Relaxed structures from a DFT study of randomly placed Ni vacancies in NiAl (Pm-3m); 11.8 per 100 lattice sites, or 24% of the Ni sites

They can include metastable forms, forms that only their symmetry keeps from distorting, and reference structures, such as a clean host or a free molecule. Many lattices were held, and may come from another functional. Learned potentials proposed many of the starting structures, and made any amorphous part.

A periodic cell (106 Al and 81 Ni atoms), relaxed in PBEsol with the lattice free:
187
Lattice="-0.0104 -11.338 5.666 2.8184 -5.6445 -11.2882 14.1737 2.8464 2.8306" pbc="T T T"
Al 4.19 -7.089 -9.872
Ni 5.708 -8.467 -8.492
Ni 2.848 -5.659 -8.485
Ni 5.598 -5.658 -8.459
Ni 8.437 -5.626 -8.452
Ni 11.345 -5.63 -8.473
Ni 16.955 -2.793 -8.442
Al 12.768 -7.114 -7.068
Al 4.208 -4.196 -7.078
Al 4.201 -12.667 -6.996
Al 4.171 -9.852 -6.999
Al 7.034 -9.878 -7.03
Al 4.194 -7.109 -7.044
Al 6.99 -7.055 -6.986
Al 9.935 -7.033 -7.047
Al 7.028 -4.23 -6.971
Al 9.884 -4.204 -7.015
Al 12.754 -4.166 -7.04
Al 15.569 -4.196 -6.986
Ni 2.821 -14.178 -5.69
Ni 14.103 -5.646 -5.684
Ni 5.585 -14.117 -5.617
Ni 5.721 -11.363 -5.603
Ni 8.444 -11.239 -5.622
Ni 8.533 -8.5 -5.625
Ni 11.324 -8.459 -5.632
Ni 2.815 -8.412 -5.581
Ni 8.497 -5.704 -5.647
Ni 11.366 -5.63 -5.611
Ni 2.806 -2.885 -5.633
Ni 11.344 -2.812 -5.618
Al 7.062 -15.544 -4.262
Al 4.249 -9.899 -4.305
Al 12.789 -9.946 -4.261
Al 4.238 -7.003 -4.256
Al 1.457 -4.325 -4.253
Al 15.602 -4.261 -4.266
Al 4.24 -4.23 -4.263
Al 7.081 -4.227 -4.306
Al 9.862 -4.208 -4.252
Al 9.844 -1.446 -4.276
Al 15.62 -1.437 -4.292
Al 4.199 -15.541 -4.2
Al 9.869 -15.516 -4.233
Al 4.143 -12.749 -4.206
Al 7.151 -12.743 -4.221
Al 9.857 -12.695 -4.241
Al 12.719 -12.654 -4.22
Al 9.932 -9.968 -4.201
Al 7.052 -9.882 -4.185
Al 15.56 -9.809 -4.163
Al 7.027 -7.068 -4.244
Al 12.822 -7.051 -4.208
Al 9.944 -7.047 -4.202
Al 15.571 -7.033 -4.213
Al 12.848 -4.212 -4.189
Al 12.823 -1.469 -4.243
Ni 14.146 -14.174 -2.877
Ni 2.814 -8.526 -2.882
Ni 5.711 -2.894 -2.851
Ni 11.295 -2.817 -2.858
Ni 5.727 -14.153 -2.824
Ni 8.455 -14.207 -2.788
Ni 11.267 -14.103 -2.794
Ni 2.822 -11.28 -2.779
Ni 5.579 -11.346 -2.825
Ni 11.337 -11.341 -2.757
Ni 11.375 -8.508 -2.832
Ni 14.113 -8.49 -2.784
Ni 5.629 -8.441 -2.769
Ni 8.507 -8.438 -2.841
Ni 5.651 -5.603 -2.81
Ni 8.472 -5.631 -2.813
Ni 11.321 -5.576 -2.789
Ni 8.464 -2.813 -2.756
Al 7.097 -9.919 -1.454
Al 15.576 -7.065 -1.483
Al 4.175 -7.015 -1.452
Al 1.479 -4.245 -1.457
Al 15.532 -4.194 -1.454
Al 1.434 -1.452 -1.45
Al 4.275 -1.456 -1.469
Al 4.244 -12.838 -1.4
Al 12.823 -12.752 -1.396
Al 7.113 -12.728 -1.404
Al 9.815 -12.732 -1.382
Al 15.534 -12.687 -1.368
Al 1.4 -9.901 -1.379
Al 4.227 -9.892 -1.395
Al 9.872 -9.927 -1.426
Al 12.778 -9.949 -1.421
Al 15.616 -9.948 -1.427
Al 7.091 -7.059 -1.394
Al 9.917 -7.062 -1.392
Al 1.456 -7.046 -1.424
Al 12.783 -7 -1.417
Al 4.264 -4.171 -1.371
Al 9.926 -4.201 -1.351
Al 12.715 -4.179 -1.367
Al 12.757 -1.453 -1.435
Al 6.991 -1.417 -1.395
Al 9.963 -1.398 -1.355
Al 7.06 -4.205 -1.328
Ni 2.878 -11.403 0.036
Ni 5.671 -11.314 -0.049
Ni 11.326 -11.349 0.007
Ni 2.85 -8.455 -0.002
Ni 5.655 -8.476 0.029
Ni 8.462 -8.523 0.028
Ni 11.347 -8.479 -0.01
Ni 14.217 -8.511 -0.043
Ni 5.634 -5.693 -0.026
Ni 14.169 -5.583 0.046
Ni 2.778 -2.855 0.043
Ni 8.532 -2.775 0.044
Ni 14.158 -2.797 0.044
Ni 14.174 -0.08 -0.028
Ni 2.887 -0.033 -0.036
Ni 5.669 0.002 0.044
Ni 8.425 0.003 -0.023
Ni 8.447 -11.292 0.073
Ni 14.123 -11.303 0.071
Ni 11.331 -5.668 0.055
Ni 2.842 -5.594 0.062
Ni 8.494 -5.633 0.059
Al 7.012 -12.734 1.446
Al 4.264 -9.952 1.448
Al 1.405 -9.905 1.415
Al 9.922 -9.893 1.448
Al 12.733 -9.883 1.447
Al 15.64 -9.935 1.392
Al 1.43 -7.087 1.418
Al 9.909 -7.113 1.431
Al 12.772 -7.095 1.437
Al 7.004 -4.239 1.434
Al 9.965 -4.165 1.432
Al 4.274 -1.45 1.373
Al 7.045 -1.435 1.416
Al 9.966 -1.399 1.432
Al 12.661 -1.422 1.412
Al 9.935 1.37 1.39
Al 12.726 1.371 1.361
Al 1.44 -12.803 1.473
Al 4.28 -12.798 1.466
Al 7.036 -9.94 1.485
Al 4.251 -7.025 1.48
Al 7.052 -7.021 1.478
Al 1.352 -4.185 1.479
Al 4.326 -4.247 1.456
Al 12.712 -4.179 1.455
Ni 11.337 -11.396 2.788
Ni 2.793 -11.309 2.832
Ni 14.214 -11.331 2.825
Ni 5.658 -8.484 2.805
Ni 14.192 -8.53 2.847
Ni 8.573 -5.637 2.815
Ni 11.313 -5.648 2.822
Ni 8.448 -2.856 2.829
Ni 14.207 -2.79 2.829
Ni 14.149 -0.003 2.76
Ni 8.52 -11.346 2.859
Ni 2.854 -8.513 2.881
Ni 8.451 -8.477 2.891
Ni 11.311 -8.471 2.923
Ni 2.751 -5.617 2.869
Ni 14.113 -5.623 2.872
Ni 5.655 -2.778 2.914
Ni 11.369 0.024 2.899
Al 1.406 -9.94 4.249
Al 4.316 -7.074 4.245
Al 7.095 -4.328 4.24
Al 9.947 -9.969 4.281
Al 12.724 -9.966 4.274
Al 4.31 -9.918 4.253
Al 6.999 -9.901 4.262
Al 7.054 -7.033 4.3
Al 9.89 -7.017 4.309
Al 12.73 -7.032 4.292
Al 9.939 -4.236 4.292
Al 12.66 -4.2 4.272
Al 12.765 -1.396 4.308
Ni 14.162 -2.854 5.613
Ni 8.554 -8.526 5.664
Ni 11.315 -8.467 5.683
Ni 14.135 -8.5 5.683
Ni 14.165 -5.593 5.696
Al 12.696 -7.018 7.081

A periodic cell (106 Al and 81 Ni atoms), relaxed in PBEsol with the lattice free:
187
Lattice="-2.8315 5.6723 -11.3188 2.8278 -11.328 -5.6502 -14.2002 -2.8494 0.0042" pbc="T T T"
Al -7.04 -7.01 -15.56
Al -4.292 -4.279 -15.566
Al -12.768 -7.066 -15.465
Al -10.023 -7.096 -15.514
Al -4.23 -7.082 -15.479
Al -7.143 -4.227 -15.487
Al -1.377 -4.18 -15.519
Ni -8.568 -5.712 -14.151
Ni -5.647 -2.789 -14.17
Ni -8.476 -8.455 -14.139
Ni -0.035 -5.659 -14.106
Ni -2.788 -5.606 -14.142
Ni -14.2 -2.833 -14.129
Ni -2.886 -2.828 -14.137
Al -9.998 -9.843 -12.759
Al -4.261 -7.052 -12.798
Al -1.455 -7.122 -12.757
Al -4.303 -4.276 -12.76
Al -9.963 -4.245 -12.792
Al -7.112 -4.248 -12.788
Al -9.939 -1.468 -12.779
Al -4.281 1.447 -12.783
Al -7.116 1.47 -12.783
Al -12.743 -9.886 -12.737
Al -10.013 -7.085 -12.738
Al -12.785 -7.039 -12.744
Al -7.067 -7.035 -12.736
Al -12.806 -4.233 -12.742
Al -1.37 -4.179 -12.718
Al -15.572 -1.467 -12.67
Al -12.768 -1.489 -12.705
Al -7.157 -1.472 -12.746
Al -4.251 -1.399 -12.729
Al -1.378 -1.402 -12.736
Ni -8.552 -5.643 -11.353
Ni -14.207 2.875 -11.369
Ni -5.705 2.852 -11.35
Ni -11.413 -8.461 -11.259
Ni -8.523 -8.523 -11.304
Ni -5.635 -8.474 -11.331
Ni -2.869 -8.469 -11.275
Ni -0.01 -8.506 -11.323
Ni -5.674 -5.661 -11.266
Ni -0.004 -5.663 -11.31
Ni -11.415 -5.609 -11.265
Ni -2.832 -5.648 -11.325
Ni -11.314 -2.877 -11.326
Ni -5.689 -2.863 -11.338
Ni -8.573 -2.832 -11.268
Ni -2.804 -2.817 -11.338
Ni -11.362 -0.062 -11.313
Ni -14.171 0.032 -11.284
Ni -8.523 0.004 -11.322
Ni -5.672 0.023 -11.325
Ni -2.874 -0.008 -11.295
Ni -8.487 2.829 -11.256
Ni -2.842 2.841 -11.325
Ni -11.319 2.901 -11.336
Al -12.767 -9.967 -9.86
Al -4.289 -10.002 -9.922
Al -10.004 -9.934 -9.866
Al -7.056 -9.936 -9.903
Al -9.939 -7.077 -9.914
Al -7.126 -7.081 -9.894
Al -4.264 -7.075 -9.887
Al -1.412 -7.088 -9.907
Al -12.874 -7.01 -9.88
Al -7.127 -4.253 -9.886
Al -4.225 -4.203 -9.868
Al -1.42 -4.18 -9.867
Al -15.578 -1.468 -9.947
Al -12.762 -1.505 -9.892
Al -4.229 -1.461 -9.877
Al -7.104 -1.427 -9.917
Al -1.381 -1.442 -9.905
Al -9.959 1.407 -9.917
Al -7.05 1.44 -9.877
Al -15.568 1.466 -9.872
Al -12.78 1.465 -9.883
Al -4.291 1.471 -9.872
Al -4.258 4.225 -9.882
Al -12.776 -4.202 -9.814
Al -9.976 -4.214 -9.821
Al -9.976 -1.445 -9.82
Ni -8.51 -11.346 -8.542
Ni -8.543 -8.524 -8.453
Ni -5.659 -8.48 -8.479
Ni -2.856 -8.543 -8.463
Ni -0.066 -8.506 -8.472
Ni -11.402 -8.42 -8.522
Ni -8.596 -5.672 -8.486
Ni -5.669 -5.654 -8.473
Ni -2.816 -5.711 -8.528
Ni -0.031 -5.663 -8.458
Ni -5.728 -2.829 -8.452
Ni -14.175 -0.078 -8.494
Ni -8.49 0.022 -8.494
Ni -5.665 -0.046 -8.513
Ni -2.83 0.046 -8.494
Ni -8.551 2.804 -8.492
Ni -2.766 2.847 -8.497
Ni -11.351 -5.717 -8.434
Ni -14.244 -2.867 -8.439
Ni -8.478 -2.801 -8.401
Ni -11.373 0.047 -8.445
Al -9.999 -12.736 -7.151
Al -7.072 -9.973 -7.126
Al -12.707 -9.929 -7.08
Al -10.031 -9.934 -7.109
Al 1.444 -9.897 -7.119
Al -7.151 -7.057 -7.059
Al -12.765 -4.31 -7.059
Al -4.19 -4.269 -7.09
Al -12.7 -1.504 -7.083
Al -1.417 -1.523 -7.107
Al -4.254 -1.414 -7.087
Al -7.022 1.441 -7.097
Al -4.305 1.41 -7.072
Al -1.421 1.413 -7.06
Al -4.285 -10.006 -7.038
Al -1.453 -9.935 -6.99
Al -12.809 -7.062 -7.026
Al -9.961 -7.105 -6.971
Al -4.233 -7.056 -7.026
Al -1.469 -7.068 -7.014
Al -7.146 -4.311 -7.033
Al -1.484 -4.258 -7.013
Al -9.981 -4.231 -7.01
Al -9.914 -1.382 -7.011
Al -7.071 -1.345 -6.986
Al -9.896 1.402 -7.031
Ni -8.567 -11.329 -5.682
Ni -8.496 -8.578 -5.683
Ni -5.724 -8.514 -5.701
Ni 0.037 -8.468 -5.652
Ni -5.689 -5.673 -5.651
Ni 0.015 -5.671 -5.682
Ni -14.207 -2.883 -5.694
Ni -5.658 -2.897 -5.686
Ni -2.894 -2.796 -5.655
Ni -2.774 -0.058 -5.658
Ni -14.158 -0.033 -5.716
Ni -11.378 -14.148 -5.633
Ni -11.333 -11.391 -5.647
Ni -5.756 -11.312 -5.561
Ni 0.039 -11.333 -5.626
Ni -2.895 -8.532 -5.611
Ni -8.462 -2.814 -5.635
Ni -11.397 0.021 -5.648
Al -10.011 -9.894 -4.256
Al -12.737 -7.105 -4.337
Al -7.147 -7.093 -4.252
Al -1.454 -7.02 -4.283
Al -12.731 -4.3 -4.324
Al -9.949 -4.306 -4.318
Al -4.195 -4.291 -4.261
Al -1.459 -4.227 -4.267
Al -12.788 -1.457 -4.26
Al -9.937 -1.433 -4.294
Al -4.281 1.375 -4.308
Al -9.863 -7.163 -4.226
Al -4.296 -7.097 -4.241
Al 1.48 -7.078 -4.249
Al -7.086 -4.262 -4.235
Al -1.421 -1.517 -4.238
Al -7.045 -1.433 -4.174
Al -4.302 -1.427 -4.244
Al -1.382 1.431 -4.223
Al -7.179 -9.898 -4.149
Ni -11.339 -5.745 -2.865
Ni 0.032 -5.625 -2.873
Ni -14.2 -2.946 -2.898
Ni -8.563 -2.881 -2.879
Ni -5.696 -5.672 -2.842
Ni -2.892 -5.717 -2.771
Ni -8.513 -5.646 -2.791
Ni -11.333 -2.854 -2.807
Ni 0.079 -2.848 -2.82
Ni -5.648 0.028 -2.835
Ni -2.893 0.031 -2.824
Al -9.892 -1.383 -1.461
Al -1.451 -1.441 -1.457
Al -12.769 -4.267 -1.41
Al -9.931 -4.263 -1.397
Al -7.073 -4.203 -1.43
Al -7.078 -1.383 -1.439
Al -4.326 -1.387 -1.374

A periodic cell (106 Al and 81 Ni atoms), relaxed in PBEsol with the lattice free:
187
Lattice="0.0004 -5.6692 11.3147 -8.4857 8.5054 5.6578 -11.3395 -8.5239 -2.8392" pbc="T T T"
Ni -11.33 -8.517 -2.788
Al -12.796 -7.059 -1.478
Al -9.99 -7.037 -1.413
Ni -11.4 -8.52 -0.06
Ni -8.489 -5.688 -0.065
Ni -8.483 -2.887 0.024
Ni -5.661 -2.821 -0.033
Ni -14.199 -5.721 0.054
Al -12.725 -7.126 1.431
Al -9.978 -7.063 1.433
Al -9.91 -4.352 1.42
Al -15.623 -4.288 1.424
Al -12.691 -4.316 1.379
Al -7.099 -4.29 1.443
Al -4.225 -4.277 1.363
Al -9.863 -1.382 1.353
Al -7.08 -1.375 1.364
Al -4.257 -1.383 1.36
Al -1.478 -1.407 1.375
Al -12.793 -1.391 1.472
Ni -11.298 -2.839 2.75
Ni -8.49 -8.552 2.825
Ni -14.142 -5.68 2.808
Ni -5.599 -5.716 2.794
Ni -17.015 -2.806 2.81
Ni -8.528 -2.806 2.833
Ni -5.687 -2.798 2.802
Ni -2.828 -2.85 2.804
Ni -17.081 0 2.804
Ni -5.677 0.037 2.819
Ni -2.874 0.023 2.815
Ni -5.592 2.778 2.762
Ni -14.126 -2.94 2.857
Ni -11.245 -0.041 2.85
Ni -8.498 -0.045 2.89
Al -12.789 -9.87 4.184
Al -9.966 -9.887 4.2
Al -12.724 -7.137 4.161
Al -9.913 -7.08 4.169
Al -7.137 -7.055 4.197
Al -15.646 -4.312 4.193
Al -12.63 -4.276 4.228
Al -7.118 -4.294 4.175
Al -4.273 -4.22 4.233
Al -12.732 -1.467 4.247
Al -15.549 -1.393 4.203
Al -15.543 1.327 4.205
Al -12.749 1.371 4.181
Al -9.935 1.507 4.225
Al -7.079 1.468 4.247
Al -12.669 4.192 4.245
Al -9.905 4.194 4.235
Al -7.063 4.185 4.232
Al -9.931 -4.259 4.256
Al -9.939 -1.486 4.313
Al -18.416 -1.444 4.255
Al -7.023 -1.36 4.294
Al -4.258 -1.395 4.265
Al -1.461 -1.372 4.268
Al -4.273 1.386 4.331
Ni -14.135 -5.674 5.545
Ni -11.368 -11.308 5.587
Ni -8.495 -8.525 5.618
Ni -5.68 -5.681 5.589
Ni -16.999 -2.882 5.633
Ni -14.205 -2.868 5.641
Ni -8.411 -2.819 5.617
Ni -11.315 0.011 5.589
Ni -14.179 2.803 5.634
Ni -11.333 5.672 5.604
Ni -8.501 5.666 5.631
Ni -14.179 -8.507 5.69
Ni -11.369 -8.515 5.681
Ni -11.306 -5.747 5.656
Ni -8.501 -5.651 5.716
Ni -5.682 -2.875 5.696
Ni -2.858 -2.848 5.677
Ni -0.037 -2.822 5.667
Ni -17.025 0.04 5.674
Ni -14.107 -0.023 5.708
Ni -8.562 0.044 5.693
Ni -8.481 2.821 5.656
Al -12.727 -4.265 7.032
Al -1.383 -4.304 7.048
Al -15.604 -1.437 7.032
Al -4.232 -1.369 7.049
Al -4.252 1.4 7.028
Al -12.761 -10.017 7.118
Al -9.957 -9.961 7.101
Al -15.522 -7.063 7.119
Al -9.915 -7.135 7.065
Al -7.047 -7.091 7.099
Al -4.297 -7.08 7.099
Al -12.78 -7.045 7.102
Al -15.529 -4.3 7.101
Al -4.299 -4.298 7.103
Al -9.892 -4.151 7.06
Al -18.456 -1.386 7.085
Al -12.635 -1.423 7.054
Al -9.941 -1.449 7.106
Al -7.075 -1.408 7.086
Al -15.612 1.438 7.091
Al -12.647 1.399 7.056
Al -9.962 1.467 7.116
Al -7.083 1.49 7.101
Al -9.9 4.191 7.074
Al -7.083 4.203 7.084
Al -7.067 -4.251 7.151
Ni -8.519 -5.711 8.443
Ni -2.844 -5.674 8.442
Ni -14.114 -2.777 8.415
Ni -8.455 -11.371 8.484
Ni -14.122 -8.554 8.482
Ni -5.623 -8.592 8.478
Ni -11.378 -8.509 8.51
Ni -8.523 -8.51 8.486
Ni -17.027 -5.66 8.481
Ni -11.247 -5.637 8.465
Ni -11.386 -2.905 8.539
Ni -2.802 -2.884 8.465
Ni -16.991 -2.844 8.489
Ni -5.592 -2.794 8.519
Ni -14.209 -0.031 8.472
Ni -8.446 0.018 8.47
Ni -5.658 0.022 8.517
Ni -8.497 5.711 8.526
Ni -5.622 2.806 8.555
Ni -11.362 2.862 8.554
Al -7.125 -4.281 9.845
Al -9.904 -1.432 9.798
Al -12.735 -10.016 9.917
Al -9.962 -9.957 9.896
Al -7.092 -9.906 9.896
Al -15.548 -7.082 9.852
Al -9.885 -7.064 9.943
Al -12.77 -7.043 9.859
Al -7.07 -7.048 9.885
Al -4.273 -7.026 9.883
Al -18.458 -4.306 9.891
Al -12.827 -4.26 9.903
Al -9.824 -4.275 9.903
Al -4.235 -4.295 9.927
Al -1.371 -4.297 9.885
Al -15.499 -4.245 9.88
Al -15.542 -1.481 9.943
Al -12.731 -1.423 9.918
Al -7.103 -1.443 9.864
Al -12.7 1.333 9.865
Al -9.922 1.375 9.853
Al -7.13 1.458 9.939
Al -9.873 4.218 9.898
Al -7.118 4.233 9.905
Al -4.188 -1.464 9.951
Ni -14.155 -8.507 11.294
Ni -11.329 -8.482 11.318
Ni -16.917 -5.652 11.275
Ni -14.156 -5.711 11.319
Ni -11.407 -5.64 11.349
Ni -17.06 -2.867 11.329
Ni -11.237 -2.87 11.267
Ni -5.741 -2.87 11.289
Ni -8.494 -2.813 11.33
Ni -8.52 -0.058 11.301
Ni -14.147 0.034 11.303
Ni -5.64 -0.019 11.316
Ni -11.341 2.817 11.303
Ni -11.31 -0.038 11.386
Al -4.235 -4.278 12.625
Al -18.482 -4.258 12.704
Al -15.5 -4.267 12.726
Al -9.868 -4.272 12.735
Al -7.143 -4.267 12.733
Al -15.547 -1.458 12.68
Al -12.713 -1.518 12.722
Al -4.205 -1.454 12.704
Al -7.095 1.44 12.729
Al -9.85 1.455 12.711
Al -15.553 -7.079 12.765
Al -12.767 -4.218 12.775
Al -9.906 -1.483 12.8
Al -7.097 -1.444 12.774
Ni -8.51 0.012 14.134
Ni -5.67 -0.009 14.15
Ni -14.169 -2.809 14.2
Ni -11.288 0.038 14.155
Al -7.109 1.466 15.496
Al -9.9 1.503 15.553
